Relaxed structures from a DFT study of these cases:
- solid Hf(C13H21)(C7H7) (C13H21 has SMILES CC(C)(C)c1cc[c-](C(C)(C)C)c1, C7H7 has SMILES C1=CC=C[CH-]C=C1); molecular crystal, 4 formula units per primitive cell, hypothetical packing copied from the Zr analogue
- gaseous Hf(C13H21)(C7H7) (C13H21 has SMILES CC(C)(C)c1cc[c-](C(C)(C)C)c1, C7H7 has SMILES C1=CC=C[CH-]C=C1); 4 formula units per primitive cell, hypothetical packing copied from the Zr analogue

They can include metastable forms, forms that only their symmetry keeps from distorting, and reference structures, such as a clean host or a free molecule. Many lattices were held, and may come from another functional.

The crystal (Hf(C13H21)(C7H7)), relaxed in rev-vdW-DF2 with the lattice free:
{"group": "P2_1/c", "cell": {"a": 14.22, "b": 9.881, "c": 12.103, "beta": 92.12}, "sites": [["C", "4e", 0.0289, 0.1102, 0.3777], ["C", "4e", 0.0673, 0.6624, 0.1671], ["C", "4e", 0.0678, 0.6632, 0.2942], ["C", "4e", 0.0805, 0.6919, 0.6259], ["C", "4e", 0.1431, 0.5692, 0.1247], ["C", "4e", 0.171, 0.0596, 0.6698], ["C", "4e", 0.1922, 0.5852, 0.0247], ["C", "4e", 0.2083, 0.1384, 0.0431], ["C", "4e", 0.236, 0.1232, 0.5982], ["C", "4e", 0.249, 0.0317, 0.5086], ["C", "4e", 0.2758, 0.2343, 0.1086], ["C", "4e", 0.2832, 0.1891, 0.23], ["C", "4e", 0.3271, 0.7171, 0.7725], ["C", "4e", 0.3418, 0.6733, 0.3492], ["C", "4e", 0.3672, 0.6985, 0.6663], ["C", "4e", 0.3739, 0.2261, 0.0601], ["C", "4e", 0.4006, 0.5565, 0.3391], ["C", "4e", 0.4332, 0.7172, 0.1116], ["C", "4e", 0.4595, 0.5204, 0.25], ["C", "4e", 0.4744, 0.5922, 0.1492], ["H", "4e", 0.0117, 0.7302, 0.3233], ["H", "4e", 0.0246, 0.6267, 0.6575], ["H", "4e", 0.0331, 0.1105, 0.4688], ["H", "4e", 0.0423, 0.0061, 0.3495], ["H", "4e", 0.0556, 0.5615, 0.3281], ["H", "4e", 0.076, 0.686, 0.535], ["H", "4e", 0.0859, 0.1754, 0.3487], ["H", "4e", 0.1359, 0.6998, 0.3287], ["H", "4e", 0.137, 0.1412, 0.0761], ["H", "4e", 0.1465, 0.1026, 0.7466], ["H", "4e", 0.1489, 0.6501, 0.6548], ["H", "4e", 0.1871, 0.6721, 0.9696], ["H", "4e", 0.2031, 0.1673, 0.9551], ["H", "4e", 0.2138, 0.1846, 0.2672], ["H", "4e", 0.234, 0.033, 0.0482], ["H", "4e", 0.2731, 0.6437, 0.7938], ["H", "4e", 0.2948, 0.0476, 0.4395], ["H", "4e", 0.2975, 0.6742, 0.4211], ["H", "4e", 0.3151, 0.0875, 0.236], ["H", "4e", 0.3286, 0.2414, 0.7794], ["H", "4e", 0.3401, 0.6126, 0.6181], ["H", "4e", 0.3723, 0.2481, 0.4715], ["H", "4e", 0.3951, 0.0196, 0.9039], ["H", "4e", 0.4026, 0.1229, 0.0698], ["H", "4e", 0.4235, 0.2047, 0.6038], ["H", "4e", 0.4472, 0.7462, 0.0267], ["H", "4e", 0.483, 0.0391, 0.4105], ["H", "4e", 0.4934, 0.0784, 0.7577], ["Hf", "4e", 0.3137, 0.5826, 0.1743]]}

A free molecule (20 C, 28 H and 1 Hf atoms), relaxed in rev-vdW-DF2:
49
pbc="F F F"
H 1.707 -2.939 0.246
H 1.533 -3.972 -1.189
H 0.104 -3.145 -0.507
H 3.202 -0.889 -2.55
H 3.354 -2.658 -2.355
H 3.512 -1.582 -0.938
H -0.347 -2.13 -2.857
H 1.088 -3.027 -3.43
H 0.971 -1.276 -3.705
H -0.435 0.783 3.059
H 0.749 1.738 3.995
H 1.268 0.263 3.152
H 3.077 1.582 1.934
H 2.571 3.047 2.823
H 2.659 3.065 1.039
H 0.151 3.8 2.766
H -1.043 2.945 1.749
H 0.26 3.903 0.996
H -2.314 -1.043 2.574
H -2.888 1.233 2.197
H -2.075 -2.792 0.987
H -3.337 2.326 0.134
H -2.349 -2.7 -1.373
H -3.35 1.408 -2.058
H -2.904 -0.827 -2.729
H 0.37 0.727 -2.751
H 0.098 2.703 -0.958
H 1.422 -0.871 1.175
C 1.18 -3.042 -0.715
C 2.973 -1.737 -1.886
C 0.746 -2.079 -2.986
C 0.606 1.14 3.081
C 2.398 2.449 1.914
C 0.017 3.23 1.833
C 1.451 -1.845 -1.641
C 0.925 1.99 1.841
C -2.588 -0.789 1.549
C -2.928 0.586 1.32
C -2.443 -1.844 0.591
C -3.207 1.244 0.076
C -2.602 -1.787 -0.833
C -3.218 0.69 -1.247
C -2.945 -0.658 -1.651
C 0.567 0.638 -1.685
C 0.423 1.69 -0.73
C 1.107 -0.195 0.382
C 1 -0.541 -1.004
C 0.763 1.184 0.562
Hf -1.279 0.001 -0.195

A free molecule (20 C, 28 H and 1 Hf atoms), relaxed in rev-vdW-DF2:
49
pbc="F F F"
H 2.101 2.709 -0.253
H 1.93 3.836 1.11
H 0.475 3.15 0.333
H 3.073 0.649 2.752
H 3.474 2.369 2.48
H 3.597 1.195 1.139
H 0.818 1.376 3.683
H -0.288 2.361 2.689
H 1.209 3.076 3.35
H -0.14 -3.923 -0.847
H -0.054 -3.909 -2.621
H -1.233 -2.865 -1.778
H -0.246 -0.842 -3.08
H 0.877 -1.986 -3.867
H 1.512 -0.549 -3.038
H 2.425 -3.434 -2.481
H 2.344 -3.385 -0.697
H 3.019 -2.002 -1.594
H -1.827 2.202 -2.19
H -2.476 -0.005 -2.799
H -1.893 3.222 -0.041
H -3.295 -1.744 -1.407
H -2.569 2.273 2.028
H -3.665 -1.721 0.938
H -3.341 0.072 2.471
H 0.122 -0.626 2.79
H -0.243 -2.646 1.063
H 1.554 0.68 -1.124
C 1.507 2.93 0.648
C 3.011 1.476 2.028
C 0.771 2.164 2.916
C -0.212 -3.275 -1.734
C 0.737 -1.33 -2.994
C 2.242 -2.782 -1.612
C 1.541 1.764 1.648
C 0.834 -2.151 -1.699
C -2.279 1.605 -1.396
C -2.664 0.273 -1.761
C -2.312 2.216 -0.099
C -3.16 -0.777 -0.92
C -2.722 1.644 1.15
C -3.392 -0.762 0.495
C -3.197 0.318 1.418
C 0.386 -0.605 1.734
C 0.192 -1.68 0.815
C 1.125 0.075 -0.326
C 0.977 0.493 1.036
C 0.658 -1.27 -0.472
Hf -1.301 0.14 0.112
